Relaxed structures: F-43m SiC(100) on Fm-3m SrS(100)

2 cells of SiC(100) on 1 of SrS(100), with [001] along [011]; the film is strained by −2.1% and −2.1% in the plane and +1.5% along its normal. The learned potential PET-MAD placed the film on the substrate, for up to three pairs of terminations. DFT then relaxed up to 6 Å on each side of the interface, with the rest of the substrate held and the rest of the film rigid, and the same atoms of each slab alone.

The interface (18 C, 6 S, 18 Si and 6 Sr atoms), relaxed in r2SCAN+rVV10:
48
Lattice="4.2603 0 0 0 4.2603 0 0 0 50.4" pbc="T T F"
S 0.004 0.003 6.752
Sr 2.134 2.133 6.798
Sr 0.005 0.004 9.74
S 2.133 2.134 9.755
S 0 0 12.762
Sr 2.13 2.13 12.762
Sr 0 0 15.774
S 2.13 2.13 15.774
Sr 2.136 2.124 18.713
S 0.008 4.253 18.825
S 2.196 2.065 21.63
Sr 0.02 4.241 22.187
Si 2.064 2.197 23.774
C 0.863 1.192 24.488
C 3.069 3.398 24.489
Si 1.965 0.151 25.595
Si 4.11 2.296 25.594
C 3.038 1.224 26.702
C 0.9 3.361 26.711
Si 4.098 0.163 27.811
Si 1.971 2.29 27.806
C 0.905 1.229 28.912
C 3.033 3.356 28.912
Si 1.969 0.162 30.014
Si 4.099 2.292 30.014
C 3.034 1.227 31.118
C 0.904 3.357 31.118
Si 4.099 0.162 32.222
Si 1.969 2.292 32.222
C 0.904 1.227 33.326
C 3.034 3.357 33.326
Si 1.969 0.162 34.43
Si 4.099 2.292 34.43
C 3.034 1.227 35.534
C 0.904 3.357 35.534
Si 4.099 0.162 36.639
Si 1.969 2.292 36.639
C 0.892 1.238 37.739
C 3.044 3.347 37.739
Si 1.969 0.162 38.806
Si 4.099 2.292 38.877
C 2.981 1.174 39.951
C 0.957 3.411 39.952
Si 4.098 0.163 41.071
Si 1.97 2.292 41.072
C 0.443 1.688 42.031
C 3.497 2.896 42.031
Si 4.112 2.312 43.682

The strained slab of F-43m SiC(100) alone (18 C and 18 Si atoms), relaxed in r2SCAN+rVV10:
36
Lattice="4.2603 0 0 0 4.2603 0 0 0 34.56" pbc="T T F"
Si 1.974 2.283 6.92
C 1.397 1.693 8.586
C 2.566 2.86 8.585
Si 1.982 0.146 9.534
Si 4.111 2.277 9.536
C 3.102 1.155 10.656
C 0.861 3.398 10.656
Si 1.982 2.277 11.723
Si 4.111 0.146 11.803
C 0.926 1.223 12.866
C 3.034 3.332 12.866
Si 1.981 0.148 13.97
Si 4.111 2.278 13.97
C 3.046 1.213 15.074
C 0.916 3.343 15.074
Si 4.111 0.148 16.178
Si 1.981 2.278 16.178
C 0.916 1.213 17.282
C 3.046 3.343 17.282
Si 1.981 0.148 18.386
Si 4.111 2.278 18.386
C 3.046 1.213 19.491
C 0.916 3.343 19.491
Si 4.111 0.148 20.595
Si 1.981 2.278 20.595
C 0.904 1.224 21.695
C 3.056 3.332 21.695
Si 1.981 0.148 22.762
Si 4.111 2.277 22.834
C 2.992 1.16 23.907
C 0.969 3.397 23.908
Si 4.11 0.149 25.027
Si 1.982 2.278 25.028
C 0.455 1.674 25.987
C 3.508 2.882 25.987
Si 4.124 2.298 27.638

The interface (18 C, 6 S, 18 Si and 6 Sr atoms), relaxed in r2SCAN+rVV10:
48
Lattice="4.2603 0 0 0 4.2603 0 0 0 50.4" pbc="T T F"
S 0.004 0.003 6.898
Sr 2.134 2.133 6.944
Sr 0.005 0.004 9.886
S 2.133 2.134 9.901
S 0 0 12.908
Sr 2.13 2.13 12.908
Sr 0 0 15.92
S 2.13 2.13 15.92
Sr 2.127 2.122 18.922
S 4.257 4.252 18.916
S 2.031 2.02 21.937
Sr 4.136 4.126 21.932
C 2.654 2.637 23.562
Si 3.675 1.473 24.706
Si 1.49 3.658 24.706
C 2.581 0.427 25.812
C 0.444 2.564 25.812
Si 1.515 1.498 26.912
Si 3.635 3.618 26.916
C 0.446 0.429 28.014
C 2.574 2.557 28.02
Si 3.641 1.492 29.12
Si 1.509 3.624 29.12
C 2.575 0.428 30.223
C 0.445 2.558 30.223
Si 1.51 1.493 31.327
Si 3.64 3.623 31.327
C 0.445 0.428 32.431
C 2.575 2.558 32.431
Si 3.64 1.493 33.535
Si 1.51 3.623 33.535
C 2.575 0.428 34.64
C 0.445 2.558 34.64
Si 1.51 1.493 35.744
Si 3.64 3.623 35.744
C 0.445 0.428 36.848
C 2.575 2.558 36.848
Si 3.64 1.493 37.945
Si 1.509 3.623 37.945
C 2.574 0.428 39.052
C 0.444 2.558 39.054
Si 1.515 1.488 40.147
Si 3.635 3.629 40.149
C 0.447 0.431 41.263
C 2.573 2.557 41.262
Si 3.8 1.653 42.343
Si 1.342 3.456 42.338
C 0.422 2.579 43.502

The strained slab of F-43m SiC(100) alone (18 C and 18 Si atoms), relaxed in r2SCAN+rVV10:
36
Lattice="4.2603 0 0 0 4.2603 0 0 0 33.6" pbc="T T F"
C 2.927 2.91 6.963
Si 3.532 1.593 7.972
Si 1.611 3.513 7.972
C 2.549 0.449 9.076
C 0.468 2.53 9.076
Si 1.507 1.488 10.198
Si 3.641 3.622 10.155
C 0.439 0.419 11.283
C 2.58 2.561 11.279
Si 3.638 1.492 12.383
Si 1.511 3.619 12.383
C 2.575 0.426 13.486
C 0.444 2.556 13.486
Si 1.509 1.491 14.591
Si 3.64 3.621 14.591
C 0.444 0.426 15.695
C 2.575 2.556 15.695
Si 3.64 1.491 16.799
Si 1.509 3.621 16.799
C 2.575 0.426 17.903
C 0.444 2.556 17.903
Si 1.509 1.491 19.007
Si 3.64 3.621 19.007
C 0.444 0.426 20.111
C 2.575 2.556 20.111
Si 3.64 1.491 21.209
Si 1.509 3.621 21.208
C 2.574 0.425 22.316
C 0.444 2.555 22.317
Si 1.515 1.485 23.411
Si 3.635 3.627 23.413
C 0.447 0.428 24.526
C 2.573 2.555 24.525
Si 3.8 1.65 25.607
Si 1.342 3.454 25.602
C 0.422 2.576 26.766
